Relaxed point defects in SbLiAl2Te2 (I-4m2)

Each is one defect in a periodic cell, named by the atoms that it adds and removes. Nearby atoms may have rearranged, and its site needn't be the most stable one. Unless it was free, the lattice is the bulk crystal's, which may come from another functional.

One Te vacancy (Al18Li9Sb9Te17, charge +2), relaxed in r2SCAN+rVV10:
53
Lattice="12.8934 0 0 0 12.8934 0 6.4467 6.4467 9.5405" pbc="T T T"
Sb 4.221 4.294 0.033
Sb 8.637 4.299 0.014
Sb 4.216 8.593 0.038
Sb 8.649 8.592 0.024
Sb 4.266 12.891 0.007
Sb 8.611 12.891 0.009
Al 12.862 2.148 1.499
Al 12.854 6.436 1.505
Al 12.86 10.723 1.483
Al 4.256 2.123 1.599
Al 8.583 2.13 1.591
Al 4.299 6.447 1.598
Al 8.522 6.446 1.587
Al 4.255 10.775 1.596
Al 8.578 10.77 1.594
Te 6.417 2.173 3.118
Te 10.751 2.215 3.109
Te 14.966 2.216 3.104
Te 2.098 6.467 3.069
Te 6.408 6.492 3.145
Te 10.707 6.461 3.063
Te 10.754 10.711 3.092
Te 14.96 10.721 3.086
Te 6.411 10.797 3.122
Li 15.222 12.916 4.546
Li 10.653 12.908 4.571
Li 15.139 4.364 4.743
Li 10.756 8.586 4.748
Li 15.136 8.604 4.734
Li 6.499 4.327 4.765
Li 10.753 4.368 4.756
Li 6.499 8.669 4.772
Li 6.487 12.945 4.823
Te 12.938 4.327 6.391
Te 4.332 8.543 6.4
Te 8.637 8.544 6.406
Te 12.939 8.497 6.383
Te 8.72 12.853 6.43
Te 17.117 12.854 6.422
Te 4.336 17.172 6.403
Te 8.635 17.166 6.408
Al 8.571 10.681 7.94
Al 17.196 10.68 7.931
Al 8.574 15.035 7.935
Al 17.198 15.038 7.926
Al 8.582 6.414 7.967
Al 12.891 6.423 8.031
Al 17.195 6.417 7.967
Al 12.874 10.175 8.328
Al 12.878 15.578 8.35
Sb 6.439 6.437 9.515
Sb 6.431 10.74 9.491
Sb 6.433 15.014 9.485

One Te vacancy (Al18Li9Sb9Te17, charge -2), loosely relaxed in r2SCAN+rVV10:
53
Lattice="12.8934 0 0 0 12.8934 0 6.4467 6.4467 9.5405" pbc="T T T"
Sb 12.884 8.623 0.031
Sb 4.323 12.866 0.012
Sb 8.582 12.866 0.029
Sb 12.9 12.883 0.034
Al 4.295 6.432 1.429
Al 4.31 2.208 1.462
Al 8.582 2.198 1.494
Al 8.565 6.436 1.451
Al 12.883 6.452 1.55
Al 12.898 2.171 1.57
Al 4.232 10.721 1.594
Al 8.589 10.72 1.602
Al 12.872 10.753 1.65
Te 2.169 6.459 3.044
Te 10.692 6.457 3.049
Te 2.157 2.118 3.102
Te 10.745 2.125 3.131
Te 6.431 2.179 3.078
Te 6.419 6.453 3.054
Te 6.407 10.785 3.149
Te 10.731 10.83 3.226
Te 14.985 10.848 3.236
Li 15.058 4.329 4.747
Li 6.48 4.34 4.758
Li 10.821 4.345 4.764
Li 6.473 8.596 4.754
Li 10.81 8.582 4.77
Li 15.045 8.594 4.77
Li 6.425 12.956 4.818
Li 11.18 12.872 5.223
Li 14.456 12.868 5.321
Te 12.917 8.424 6.41
Te 8.612 8.566 6.44
Te 17.217 8.569 6.449
Te 8.679 12.905 6.447
Te 12.932 17.117 6.422
Te 8.621 17.173 6.439
Te 17.053 12.905 6.451
Te 17.219 17.176 6.45
Al 12.935 11.038 7.316
Al 12.888 14.642 7.634
Al 12.908 6.33 7.942
Al 8.615 6.425 8.011
Al 17.184 6.428 8.021
Al 8.644 10.735 8.008
Al 17.149 10.742 8.013
Al 17.134 15.049 8.059
Al 8.637 15.053 8.055
Sb 10.911 10.767 9.351
Sb 14.898 10.759 9.388
Sb 6.45 10.755 9.521
Sb 10.846 15.075 9.495
Sb 14.924 15.07 9.508

One Te vacancy (Al18Li9Sb9Te17, charge -1, atomic moments summing to 0.4 μB), relaxed in r2SCAN+rVV10:
53
Lattice="12.8934 0 0 0 12.8934 0 6.4467 6.4467 9.5405" pbc="T T T"
Sb 12.892 4.282 0.001
Al 4.293 2.164 1.526
Al 8.572 2.165 1.538
Al 4.275 6.444 1.503
Al 8.584 6.445 1.518
Al 4.281 10.737 1.533
Al 8.571 10.733 1.541
Al 12.884 2.137 1.573
Al 12.877 6.437 1.553
Al 12.878 10.731 1.564
Te 6.426 2.167 3.112
Te 2.136 6.469 3.087
Te 6.422 6.473 3.086
Te 10.715 6.466 3.095
Te 2.122 10.814 3.123
Te 6.42 10.779 3.108
Te 10.73 10.794 3.132
Te 2.129 15.002 3.13
Te 10.739 15.016 3.147
Li 15.057 4.318 4.75
Li 6.483 4.344 4.762
Li 10.815 4.329 4.766
Li 6.48 8.626 4.759
Li 10.813 8.62 4.77
Li 15.05 8.633 4.756
Li 6.436 12.927 4.808
Li 11.027 12.882 5.035
Li 14.622 12.855 5.14
Te 8.621 8.568 6.431
Te 12.922 8.604 6.439
Te 17.212 8.571 6.434
Te 8.668 12.861 6.441
Te 17.079 12.858 6.435
Te 12.927 17.142 6.437
Te 8.626 17.158 6.43
Te 17.214 17.16 6.433
Al 12.909 11.076 7.653
Al 12.898 14.75 7.754
Al 12.907 6.428 7.93
Al 8.607 6.422 7.985
Al 17.184 6.423 7.988
Al 8.629 10.71 8.02
Al 17.156 10.714 8.021
Al 8.628 15.026 8.013
Al 17.154 15.02 8.01
Sb 10.764 6.444 9.522
Sb 15.032 6.444 9.539
Sb 10.838 10.755 9.469
Sb 14.953 10.757 9.485
Sb 6.442 15.027 9.531
Sb 10.813 15.04 9.495
Sb 14.97 15.034 9.504
Sb 6.447 19.327 9.538

One Sb vacancy (Al18Li9Sb8Te18, charge +3), relaxed in r2SCAN+rVV10:
53
Lattice="12.8934 0 0 0 12.8934 0 6.4467 6.4467 9.5405" pbc="T T T"
Sb 4.314 8.578 0.003
Sb 4.291 12.894 0.093
Sb 8.574 12.892 0.081
Al 8.539 2.215 1.541
Al 12.86 6.444 1.529
Al 4.285 2.222 1.553
Al 4.271 6.451 1.562
Al 8.571 6.45 1.557
Al 4.281 10.682 1.564
Al 8.548 10.686 1.557
Al 12.856 2.671 1.904
Al 12.858 10.243 1.91
Te 2.135 2.133 3.135
Te 10.68 2.108 3.12
Te 6.411 2.164 3.112
Te 2.1 6.47 3.085
Te 6.418 6.481 3.087
Te 10.724 6.465 3.096
Te 6.412 10.794 3.115
Te 10.687 10.834 3.148
Te 2.131 10.828 3.153
Li 6.501 4.37 4.667
Li 6.494 8.617 4.664
Li 10.769 4.316 4.761
Li 15.072 4.347 4.773
Li 10.781 8.629 4.768
Li 15.052 8.613 4.771
Li 6.488 12.939 4.77
Li 10.809 12.946 4.872
Li 15.057 12.949 4.874
Te 4.375 8.582 6.387
Te 8.569 8.582 6.405
Te 4.343 12.864 6.423
Te 8.605 12.864 6.43
Te 4.387 17.141 6.389
Te 8.563 17.132 6.408
Te 12.908 17.176 6.442
Te 12.906 8.55 6.454
Te 12.921 12.868 6.452
Al 9.107 6.412 7.632
Al 16.683 6.415 7.628
Al 12.88 6.417 8.011
Al 8.661 10.734 7.983
Al 12.892 10.721 7.978
Al 17.124 10.732 7.973
Al 8.66 14.995 7.993
Al 12.895 15.022 7.981
Al 17.132 15.002 7.977
Sb 6.441 10.751 9.444
Sb 10.757 10.766 9.539
Sb 15.022 10.764 9.534
Sb 6.444 15.027 9.456
Sb 15.026 15.026 9.538

One Sb vacancy (Al18Li9Sb8Te18, charge -3), relaxed in r2SCAN+rVV10:
53
Lattice="12.8934 0 0 0 12.8934 0 6.4467 6.4467 9.5405" pbc="T T T"
Sb 8.558 4.329 0.008
Sb 8.642 8.645 -0.001
Sb 12.803 4.105 0.131
Sb 12.977 8.772 0.132
Al 12.508 1.349 1.23
Al 13.238 11.486 1.252
Al 4.14 2.018 1.497
Al 8.485 2.124 1.546
Al 4.282 6.41 1.543
Al 12.867 6.437 1.514
Al 4.37 10.772 1.526
Al 8.722 10.878 1.483
Al 8.562 6.491 1.559
Te 14.83 2.077 2.93
Te 10.924 10.81 2.916
Te 6.555 10.827 3.038
Te 10.596 2.138 3.11
Te 6.29 2.169 3.057
Te 2.131 6.419 3.117
Te 6.41 6.506 3.138
Te 10.703 6.503 3.127
Te 2.25 10.773 3.091
Li 10.726 12.855 4.73
Li 15.186 12.979 4.727
Li 15.186 4.192 4.751
Li 6.402 4.283 4.806
Li 10.754 4.313 4.769
Li 15.066 8.625 4.768
Li 6.526 8.744 4.812
Li 10.635 8.743 4.787
Li 6.507 12.958 4.769
Te 12.861 8.583 6.422
Te 17.214 8.702 6.447
Te 12.946 12.863 6.401
Te 8.579 17.046 6.424
Te 12.944 17.154 6.409
Te 8.612 12.741 6.48
Te 17.27 13.007 6.499
Te 17.252 4.483 6.622
Te 8.519 8.387 6.609
Al 12.879 6.424 8.022
Al 8.46 10.591 8.042
Al 12.851 10.734 7.995
Al 17.213 10.822 8.011
Al 8.566 14.937 7.99
Al 12.934 15.014 7.98
Al 17.32 15.174 8.055
Al 7.795 6.067 8.304
Al 17.926 6.796 8.286
Sb 10.549 6.362 9.406
Sb 15.212 6.535 9.405
Sb 10.681 10.685 9.539
Sb 10.772 15.009 9.529

One Sb vacancy (Al18Li9Sb8Te18, charge +1), relaxed in r2SCAN+rVV10:
53
Lattice="12.8934 0 0 0 12.8934 0 6.4467 6.4467 9.5405" pbc="T T T"
Sb 4.299 4.309 0
Sb 4.304 8.579 0.001
Sb 12.89 8.595 0.005
Sb 4.307 12.879 0.029
Al 12.882 10.908 1.362
Al 12.842 2.113 1.452
Al 4.289 2.163 1.538
Al 8.53 2.155 1.523
Al 8.558 10.744 1.535
Al 4.283 6.448 1.565
Al 8.554 6.452 1.558
Al 12.856 6.451 1.636
Al 4.301 10.721 1.56
Te 2.068 2.116 3.004
Te 10.732 2.127 3.003
Te 2.079 10.825 3.009
Te 10.777 10.835 2.981
Te 6.409 2.178 3.121
Te 2.135 6.456 3.133
Te 6.416 6.47 3.123
Te 10.681 6.467 3.143
Te 6.432 10.766 3.122
Li 10.741 8.675 4.746
Li 6.48 4.34 4.786
Li 10.727 4.288 4.771
Li 15.112 4.303 4.79
Li 6.482 8.631 4.776
Li 15.076 8.634 4.77
Li 6.479 12.928 4.769
Li 10.783 12.926 4.751
Li 15.073 12.927 4.762
Te 12.896 8.587 6.403
Te 8.622 12.857 6.417
Te 12.912 12.867 6.416
Te 17.209 12.878 6.416
Te 12.908 17.133 6.396
Te 8.558 8.513 6.542
Te 17.27 8.53 6.525
Te 8.569 17.185 6.538
Te 17.275 17.221 6.548
Al 12.887 6.416 7.902
Al 8.604 10.738 7.998
Al 12.884 10.733 7.972
Al 17.161 10.749 7.981
Al 8.599 14.98 8.011
Al 12.893 15.005 7.98
Al 17.188 15.005 8.002
Al 8.537 6.395 8.101
Al 17.339 6.433 8.161
Sb 15.035 6.443 9.53
Sb 6.429 10.764 9.51
Sb 15.016 10.757 9.535
Sb 15.029 15.034 9.538

One Sb vacancy (Al18Li9Sb8Te18, charge -1), loosely relaxed in r2SCAN+rVV10:
53
Lattice="12.8934 0 0 0 12.8934 0 6.4467 6.4467 9.5405" pbc="T T T"
Sb 4.268 4.273 0
Sb 8.591 4.275 0.011
Sb 12.869 4.034 0.164
Sb 12.879 8.902 0.154
Al 4.2 2.064 1.485
Al 8.609 2.063 1.501
Al 4.276 6.444 1.536
Al 8.563 6.447 1.545
Al 12.866 6.474 1.536
Al 4.216 10.801 1.482
Al 8.613 10.817 1.488
Al 12.824 11.511 1.611
Al 12.806 1.522 1.666
Te 6.392 2.075 2.977
Te 6.406 10.85 2.976
Te 2.114 2.136 3.125
Te 2.125 6.49 3.098
Te 6.411 6.479 3.112
Te 10.708 6.495 3.103
Te 10.691 10.833 3.123
Te 2.11 10.858 3.094
Te 10.656 2.151 3.177
Li 6.478 4.213 4.655
Li 6.494 8.754 4.685
Li 15.097 4.342 4.763
Li 10.795 4.355 4.769
Li 15.092 8.65 4.768
Li 10.784 8.658 4.774
Li 6.474 12.925 4.769
Li 10.655 12.929 4.882
Li 15.195 12.942 4.853
Te 4.408 8.563 6.442
Te 8.579 8.565 6.414
Te 12.932 8.576 6.438
Te 12.92 12.861 6.428
Te 4.38 17.143 6.413
Te 8.592 17.107 6.361
Te 12.934 17.16 6.435
Te 8.518 12.843 6.56
Te 17.291 12.857 6.561
Al 7.964 6.364 7.871
Al 17.953 6.382 7.925
Al 12.916 6.425 8.001
Al 12.885 10.726 8.003
Al 12.887 15.014 7.993
Al 8.504 15.059 8.036
Al 17.259 15.064 8.048
Al 8.507 10.651 8.053
Al 17.245 10.668 8.057
Sb 10.475 6.424 9.374
Sb 15.343 6.436 9.382
Sb 10.715 15.043 9.526
Sb 15.042 15.047 9.538

One Sb vacancy (Al18Li9Sb8Te18, charge -2, atomic moments summing to 0.4 μB), relaxed in r2SCAN+rVV10:
53
Lattice="12.8934 0 0 0 12.8934 0 6.4467 6.4467 9.5405" pbc="T T T"
Sb 4.288 4.293 -0.001
Sb 8.606 4.251 0.025
Sb 8.578 8.583 -0.001
Sb 12.838 8.833 0.116
Sb 12.912 4.089 0.16
Al 12.582 11.672 1.263
Al 8.611 2.036 1.521
Al 4.231 2.093 1.513
Al 8.572 6.433 1.547
Al 4.283 6.466 1.539
Al 12.891 6.488 1.516
Al 4.144 10.826 1.465
Al 8.514 10.796 1.524
Al 12.86 1.609 1.602
Te 14.816 10.907 2.892
Te 6.412 2.089 3.023
Te 6.297 10.787 3.021
Te 10.666 10.856 3.05
Te 2.149 2.187 3.149
Te 2.145 6.537 3.12
Te 6.421 6.465 3.118
Te 10.727 6.501 3.099
Te 10.683 2.18 3.16
Li 6.485 4.223 4.711
Li 10.828 8.701 4.732
Li 10.797 4.356 4.768
Li 15.142 4.386 4.806
Li 6.438 8.705 4.776
Li 15.193 8.75 4.768
Li 6.445 12.896 4.768
Li 10.665 12.936 4.827
Li 15.145 12.889 4.761
Te 8.628 8.601 6.389
Te 12.98 8.597 6.417
Te 12.906 12.871 6.421
Te 8.623 17.134 6.377
Te 12.941 17.177 6.438
Te 17.229 12.749 6.514
Te 8.531 12.862 6.516
Te 4.404 17.115 6.487
Te 17.349 8.375 6.645
Al 8.051 6.417 7.936
Al 12.929 6.449 8.02
Al 8.534 10.682 8.026
Al 12.908 10.734 7.999
Al 12.875 15.023 7.991
Al 17.237 14.964 8.014
Al 8.476 15.062 8.016
Al 17.269 10.597 8.072
Al 18.112 6.14 8.274
Sb 15.274 6.398 9.421
Sb 10.532 6.471 9.378
Sb 10.692 15.057 9.512

One Sb vacancy (Al18Li9Sb8Te18, charge -4, atomic moments summing to 0.4 μB), relaxed in r2SCAN+rVV10:
53
Lattice="12.8934 0 0 0 12.8934 0 6.4467 6.4467 9.5405" pbc="T T T"
Sb 8.585 4.304 0.001
Sb 12.853 4.116 0.115
Sb 12.927 8.756 0.118
Al 12.705 1.319 1.084
Al 13.066 11.477 1.14
Al 4.202 2.048 1.53
Al 8.565 2.096 1.547
Al 4.278 6.43 1.543
Al 12.87 6.433 1.483
Al 4.307 10.803 1.534
Al 8.67 10.845 1.515
Al 8.57 6.465 1.554
Te 2.024 2.101 2.978
Te 10.708 2.133 3.04
Te 2.153 10.765 3.037
Te 10.85 10.787 2.962
Te 6.373 2.188 3.066
Te 2.126 6.437 3.114
Te 6.414 6.499 3.132
Te 10.712 6.473 3.119
Te 6.489 10.812 3.058
Li 10.734 12.892 4.702
Li 15.174 12.935 4.699
Li 15.159 4.206 4.754
Li 6.441 4.291 4.835
Li 10.703 4.261 4.768
Li 6.482 8.733 4.839
Li 10.648 8.717 4.784
Li 15.105 8.663 4.768
Li 6.51 12.962 4.769
Te 12.88 8.578 6.423
Te 12.941 12.865 6.407
Te 12.914 17.165 6.418
Te 17.205 8.604 6.502
Te 8.63 12.825 6.471
Te 17.253 12.939 6.48
Te 8.575 17.162 6.496
Te 8.541 8.475 6.56
Te 17.228 17.301 6.575
Al 8.489 10.654 8.007
Al 12.871 10.729 7.995
Al 17.246 10.758 8.005
Al 8.538 15.018 7.988
Al 12.906 15.022 7.983
Al 17.289 15.121 8.022
Al 12.874 6.429 8.055
Al 17.918 6.623 8.397
Al 7.762 6.264 8.453
Sb 10.558 6.41 9.425
Sb 15.199 6.483 9.419
Sb 10.702 10.709 9.539
Sb 10.745 15.036 9.536
Sb 15.066 15.07 9.538

One Al vacancy (Al17Li9Sb9Te18, charge -3), loosely relaxed in r2SCAN+rVV10:
53
Lattice="12.8934 0 0 0 12.8934 0 6.4467 6.4467 9.5405" pbc="T T T"
Sb 0.003 8.606 0.001
Sb 12.869 0.318 0.244
Sb 12.872 4.038 0.178
Al 12.871 6.349 1.436
Al 12.875 10.866 1.445
Al 4.271 6.419 1.517
Al 8.583 6.417 1.517
Al 4.273 10.767 1.52
Al 8.585 10.769 1.518
Al 8.62 2.146 1.63
Al 4.213 2.145 1.657
Te 10.715 2.147 3.044
Te 2.138 2.147 3.104
Te 6.425 2.179 3.089
Te 2.12 6.468 3.069
Te 6.422 6.479 3.084
Te 10.719 6.47 3.074
Te 2.125 10.737 3.074
Te 10.719 10.739 3.078
Te 6.425 10.765 3.087
Li 10.739 4.239 4.68
Li 15.149 4.256 4.696
Li 10.75 12.985 4.689
Li 15.147 12.966 4.71
Li 6.496 4.311 4.767
Li 6.475 8.633 4.803
Li 10.729 8.613 4.774
Li 15.088 8.612 4.763
Li 6.502 12.96 4.761
Te 12.901 8.565 6.426
Te 12.928 12.85 6.398
Te 8.637 12.857 6.435
Te 17.237 12.86 6.447
Te 8.63 17.203 6.448
Te 12.926 17.164 6.386
Te 8.598 8.569 6.479
Te 17.201 8.571 6.465
Te 17.233 17.207 6.46
Al 8.576 15.032 7.949
Al 12.895 15.017 7.939
Al 12.871 6.403 7.992
Al 12.871 10.728 8
Al 17.22 15.035 7.962
Al 8.429 6.422 8.1
Al 17.322 6.436 8.095
Al 8.45 10.746 8.066
Al 17.305 10.739 8.063
Sb 10.71 6.477 9.532
Sb 15.037 6.472 9.516
Sb 10.704 10.702 9.529
Sb 15.042 10.71 9.514
Sb 10.744 15.038 9.51
Sb 15.039 15.037 9.511

One Al vacancy (Al17Li9Sb9Te18, charge -2, atomic moments summing to 0.5 μB), loosely relaxed in r2SCAN+rVV10:
53
Lattice="12.8934 0 0 0 12.8934 0 6.4467 6.4467 9.5405" pbc="T T T"
Sb 12.878 0.316 0.143
Sb 12.87 4.069 0.124
Sb 12.891 8.6 0.061
Al 4.28 6.424 1.529
Al 8.566 6.42 1.532
Al 4.279 10.773 1.52
Al 8.57 10.772 1.522
Al 12.87 10.905 1.507
Al 4.26 2.14 1.636
Al 8.592 2.135 1.608
Al 12.869 6.347 1.56
Te 10.784 2.195 2.897
Te 2.109 2.208 2.99
Te 6.435 2.156 3.123
Te 2.142 6.459 3.112
Te 6.417 6.463 3.104
Te 10.692 6.454 3.116
Te 2.134 10.806 3.089
Te 6.419 10.77 3.091
Te 10.704 10.811 3.095
Li 10.723 4.187 4.696
Li 15.174 4.226 4.726
Li 15.068 8.647 4.746
Li 15.153 13.044 4.713
Li 10.728 13.081 4.696
Li 6.497 4.307 4.781
Li 6.469 8.639 4.783
Li 10.748 8.646 4.753
Li 6.498 12.929 4.79
Te 17.188 8.549 6.43
Te 8.609 8.552 6.437
Te 12.901 8.569 6.403
Te 12.927 12.88 6.373
Te 12.928 17.152 6.37
Te 8.617 12.833 6.489
Te 17.246 12.828 6.497
Te 8.622 17.158 6.466
Te 17.248 17.159 6.484
Al 12.869 10.741 7.947
Al 12.896 15.024 7.944
Al 12.873 6.399 7.955
Al 8.572 15.012 8.002
Al 17.216 15.008 8.013
Al 8.488 6.417 8.058
Al 17.273 6.424 8.06
Al 8.543 10.669 8.055
Al 17.206 10.659 8.053
Sb 10.737 6.471 9.519
Sb 15.015 6.46 9.505
Sb 10.753 10.707 9.539
Sb 14.99 10.712 9.527
Sb 10.752 15.037 9.527
Sb 15.03 15.033 9.533

One interstitial Te atom (Al18Li9Sb9Te19, charge -2), loosely relaxed in r2SCAN+rVV10:
55
Lattice="12.8934 0 0 0 12.8934 0 6.4467 6.4467 9.5405" pbc="T T T"
Sb 8.694 4.382 0.069
Sb 12.629 8.566 0.172
Al 8.424 10.544 1.388
Al 4.269 10.691 1.433
Al 4.281 2.115 1.499
Al 8.566 2.135 1.478
Al 12.858 2.127 1.513
Al 4.353 6.442 1.462
Al 8.597 6.621 1.584
Al 12.917 10.818 1.617
Al 12.938 6.358 1.674
Te 9.713 8.698 2.603
Te 10.673 2.291 3.013
Te 2.291 6.463 3.048
Te 2.221 10.707 3.047
Te 6.32 10.787 3.001
Te 2.124 2.133 3.067
Te 6.42 2.143 3.059
Te 6.389 6.407 3.076
Te 11.114 11.497 3.236
Te 11.225 6.051 3.508
Li 6.764 8.637 4.591
Li 6.395 4.304 4.735
Li 15.06 4.333 4.691
Li 15.276 8.596 4.746
Li 11.17 8.87 4.739
Li 6.42 12.881 4.717
Li 15.079 12.86 4.712
Li 10.606 4.065 4.994
Li 10.674 13.353 4.988
Te 12.872 4.304 6.303
Te 12.869 12.725 6.293
Te 4.539 8.568 6.411
Te 8.859 8.564 6.364
Te 17.193 12.855 6.433
Te 17.155 17.13 6.424
Te 13.166 8.59 6.501
Te 8.501 12.882 6.473
Te 8.443 17.113 6.509
Al 12.649 14.965 7.656
Al 8.63 6.469 7.933
Al 8.654 10.676 7.944
Al 12.958 6.38 7.953
Al 17.234 6.41 7.956
Al 17.256 10.712 7.993
Al 13.019 10.755 8.026
Al 16.974 14.998 8.03
Al 8.316 14.988 8.118
Sb 14.62 14.947 9.194
Sb 10.629 14.998 9.403
Sb 6.506 6.434 9.486
Sb 10.775 6.418 9.465
Sb 6.53 10.737 9.526
Sb 10.806 10.714 9.489
Sb 15.084 19.26 9.528

One interstitial Te atom (Al18Li9Sb9Te19, charge -1, atomic moments summing to 0.5 μB), loosely relaxed in r2SCAN+rVV10:
55
Lattice="12.8934 0 0 0 12.8934 0 6.4467 6.4467 9.5405" pbc="T T T"
Sb 0.023 4.349 0.013
Sb 8.636 12.771 0.043
Sb 12.724 8.588 0.135
Al 8.163 6.54 1.241
Al 4.291 6.447 1.412
Al 4.278 2.149 1.494
Al 8.543 2.115 1.464
Al 12.877 2.168 1.503
Al 4.35 10.726 1.484
Al 8.722 10.531 1.644
Al 12.903 10.812 1.618
Al 12.975 6.424 1.7
Te 9.808 8.024 2.435
Te 10.681 2.28 2.984
Te 6.289 6.414 3.042
Te 6.413 2.148 3.054
Te 2.127 2.187 3.062
Te 2.325 6.495 3.053
Te 6.447 10.741 3.062
Te 2.221 10.761 3.06
Te 10.908 11.178 3.261
Te 11.569 6.185 3.852
Li 6.437 4.305 4.706
Li 15.135 4.362 4.699
Li 6.608 8.582 4.668
Li 15.216 8.639 4.742
Li 6.467 12.89 4.716
Li 15.114 12.927 4.712
Li 10.989 8.846 4.826
Li 10.611 4.045 4.95
Li 10.695 13.255 4.855
Te 12.929 4.324 6.323
Te 12.891 12.796 6.282
Te 4.445 8.573 6.438
Te 8.724 8.597 6.394
Te 17.22 12.873 6.418
Te 17.221 17.155 6.426
Te 13.096 8.582 6.467
Te 8.549 12.932 6.46
Te 8.482 17.175 6.478
Al 12.663 15.004 7.701
Al 12.941 10.728 7.936
Al 12.969 6.402 7.987
Al 17.203 6.42 7.987
Al 8.62 6.475 7.964
Al 8.59 10.739 7.951
Al 17.235 10.741 7.972
Al 17.071 15.007 8.004
Al 8.394 15.055 8.072
Sb 14.717 15.147 9.203
Sb 10.66 15.05 9.428
Sb 10.781 6.438 9.486
Sb 6.479 6.452 9.516
Sb 10.764 10.727 9.45
Sb 15.061 10.744 9.496

One interstitial Sb atom (Al18Li9Sb10Te18, charge +1), loosely relaxed in r2SCAN+rVV10:
55
Lattice="12.8934 0 0 0 12.8934 0 6.4467 6.4467 9.5405" pbc="T T T"
Sb 12.873 4.357 0.137
Sb 8.611 4.49 0.17
Al 8.361 10.825 1.314
Al 7.924 6.751 1.424
Al 12.999 10.687 1.351
Al 4.254 10.792 1.447
Al 12.893 2.111 1.541
Al 4.274 2.186 1.519
Al 4.253 6.516 1.502
Al 8.531 2.222 1.576
Al 12.995 6.475 1.756
Sb 10.307 7.522 2.015
Te 10.632 10.35 2.762
Te 2.124 10.82 3.027
Te 6.375 10.84 3.023
Te 10.705 14.656 3.029
Te 2.136 2.204 3.089
Te 6.388 2.209 3.111
Te 2.292 6.581 3.152
Te 6.179 6.604 3.266
Te 11.535 6.132 4.051
Li 6.499 4.358 4.739
Li 15.233 4.372 4.698
Li 15.108 12.958 4.73
Li 10.777 3.726 4.843
Li 6.43 8.832 4.822
Li 15.169 8.76 4.767
Li 10.725 12.525 4.785
Li 6.459 12.957 4.759
Li 10.821 8.624 5.036
Te 8.651 4.292 6.347
Te 13.036 4.354 6.332
Te 12.91 12.838 6.33
Te 8.597 12.824 6.402
Te 17.205 12.897 6.44
Te 8.57 8.634 6.455
Te 17.211 8.726 6.536
Te 13.039 8.757 6.479
Te 4.386 17.209 6.453
Al 12.75 15.059 7.737
Al 8.608 6.435 7.916
Al 12.891 6.531 7.901
Al 8.647 15.042 7.866
Al 17.198 6.496 7.955
Al 17.252 15.04 7.987
Al 8.557 10.763 8.056
Al 12.953 10.835 8.066
Al 17.193 10.863 8.104
Sb 14.873 15.184 9.223
Sb 10.75 15.075 9.449
Sb 6.462 6.45 9.472
Sb 10.749 6.501 9.46
Sb 15.016 6.594 9.461
Sb 10.751 10.795 9.537
Sb 6.583 14.937 9.465

One interstitial Sb atom (Al18Li9Sb10Te18, charge -1), loosely relaxed in r2SCAN+rVV10:
55
Lattice="12.8934 0 0 0 12.8934 0 6.4467 6.4467 9.5405" pbc="T T T"
Sb 12.827 4.408 0.044
Sb 0.035 8.557 0.039
Al 4.198 6.527 1.439
Al 8.5 2.104 1.46
Al 4.244 2.202 1.452
Al 12.849 2.191 1.474
Al 8.251 6.276 1.454
Al 8.624 10.744 1.514
Al 4.303 10.793 1.468
Al 12.891 10.78 1.487
Al 12.68 6.454 1.785
Sb 10.25 7.413 2.46
Te 2.108 2.23 3.034
Te 6.369 2.172 3.034
Te 10.647 2.265 2.955
Te 2.178 6.576 3.018
Te 6.44 10.795 3.038
Te 2.162 10.853 3.035
Te 6.218 6.477 3.069
Te 10.772 11.045 3.075
Te 11.686 5.876 4.285
Li 15.201 4.435 4.637
Li 6.467 4.339 4.678
Li 6.505 8.647 4.686
Li 15.131 8.701 4.697
Li 6.444 12.939 4.73
Li 15.091 12.993 4.722
Li 10.745 13.132 4.744
Li 10.797 8.77 4.754
Li 10.859 3.629 5.241
Te 8.584 4.354 6.359
Te 4.351 8.609 6.402
Te 8.611 8.688 6.389
Te 12.956 8.669 6.354
Te 12.908 12.915 6.365
Te 17.199 12.887 6.424
Te 8.584 12.967 6.396
Te 4.378 17.149 6.421
Te 13.196 17.091 6.509
Al 17.204 6.444 7.929
Al 8.6 6.517 7.902
Al 12.912 6.479 7.866
Al 12.841 10.76 7.894
Al 8.524 15.142 7.947
Al 8.509 10.828 7.976
Al 17.173 10.751 7.984
Al 12.924 14.994 8.006
Al 17.226 15.022 8.025
Sb 10.761 6.491 9.433
Sb 14.949 10.665 9.429
Sb 10.72 15.11 9.435
Sb 15.032 6.423 9.457
Sb 6.461 6.478 9.471
Sb 10.698 10.807 9.455
Sb 15.032 15.005 9.534

One interstitial Sb atom (Al18Li9Sb10Te18, charge -3), loosely relaxed in r2SCAN+rVV10:
55
Lattice="12.8934 0 0 0 12.8934 0 6.4467 6.4467 9.5405" pbc="T T T"
Sb 8.538 12.592 0.014
Sb 12.877 12.86 0.027
Sb 12.746 4.41 0.089
Sb 12.87 8.638 0.072
Al 8.114 6.4 1.227
Al 8.457 1.974 1.328
Al 4.245 2.181 1.421
Al 4.167 6.541 1.429
Al 12.821 2.166 1.502
Al 4.626 10.828 1.47
Al 9.296 10.5 1.713
Al 13.076 10.776 1.67
Al 12.594 6.538 1.757
Sb 10.074 7.589 2.274
Te 10.583 2.118 2.934
Te 2.107 2.248 3.026
Te 6.368 2.151 3.008
Te 6.205 6.463 3.032
Te 2.12 6.561 2.996
Te 6.744 10.734 3.027
Te 2.474 10.854 3.029
Te 11.346 10.832 3.599
Te 11.5 6.014 4.162
Li 6.459 4.319 4.669
Li 15.179 4.435 4.685
Li 6.411 8.652 4.693
Li 15.131 8.72 4.665
Li 6.459 12.866 4.685
Li 15.139 12.984 4.702
Li 10.594 8.546 4.834
Li 10.68 13.076 4.783
Li 10.808 3.694 5.094
Te 12.865 8.869 6.156
Te 12.895 12.991 6.259
Te 8.569 4.345 6.399
Te 13.085 4.375 6.443
Te 17.223 12.879 6.441
Te 4.381 17.152 6.434
Te 8.472 8.64 6.508
Te 17.164 8.558 6.452
Te 8.55 12.966 6.47
Al 13.075 6.763 7.835
Al 12.803 10.851 7.779
Al 12.81 15.075 7.799
Al 17.122 6.406 8.039
Al 8.593 6.462 8.028
Al 17.11 10.735 7.978
Al 8.454 10.823 8.04
Al 8.506 15.158 8.023
Al 17.121 15.025 8.061
Sb 10.856 6.492 9.398
Sb 14.874 10.643 9.394
Sb 10.694 10.819 9.433
Sb 10.739 15.146 9.441
Sb 14.824 15.137 9.362
